Relaxed surfaces of SiBe7N6 (R-3m)

Miller indices refer to the conventional cell with roughly a = 5.7 Å, c = 21.6 Å. A slab's termination, or an adsorbate's site, needn't be the most stable one. Unless it was free, the lattice is the bulk crystal's, which may come from another functional.

A (0001) slab (28 Be, 24 N and 4 Si atoms), relaxed in r2SCAN:
56
Lattice="5.7022 0 0 -2.8511 4.9383 0 0 0 26.6852" pbc="T T F"
Be 2.851 0.04 7.056
Be 1.461 2.449 7.056
Be 4.242 2.449 7.056
N 2.851 1.646 7.242
N 0 1.678 7.248
N -1.398 4.099 7.248
N 1.398 4.099 7.248
Si 0 0 7.329
Be 2.851 1.646 8.868
Be 0 1.762 8.948
Be -1.325 4.057 8.948
Be 1.325 4.057 8.948
N 0 0 9.546
N -1.404 2.481 9.747
N 1.404 2.481 9.747
N 0 4.914 9.747
Be 1.432 0.827 10.41
Be 4.27 0.827 10.41
Be 2.851 3.284 10.41
Be 0 3.292 10.562
N 1.417 0.818 12.1
N 4.285 0.818 12.1
N 2.851 3.302 12.1
Be 2.851 0.05 12.297
Be 1.469 2.444 12.297
Be 4.233 2.444 12.297
N 0 3.292 12.307
Si 0 0 12.587
Si 0 3.292 14.098
N 0 0 14.378
Be 1.469 0.848 14.388
Be 4.233 0.848 14.388
Be 2.851 3.242 14.388
N -1.417 2.474 14.585
N 1.417 2.474 14.585
N 0 4.928 14.585
Be 0 0 16.124
Be 2.851 0.008 16.276
Be 1.432 2.465 16.276
Be 4.27 2.465 16.276
N 1.404 0.811 16.938
N 4.298 0.811 16.938
N 2.851 3.317 16.938
N 0 3.292 17.14
Be 0 1.53 17.737
Be -1.526 4.173 17.737
Be 1.526 4.173 17.737
Be 2.851 1.646 17.817
N 0 1.615 19.437
N 2.851 1.646 19.443
Si 0 3.292 19.356
N -1.453 4.131 19.437
N 1.453 4.131 19.437
Be 1.461 0.843 19.629
Be 4.242 0.843 19.629
Be 2.851 3.252 19.629
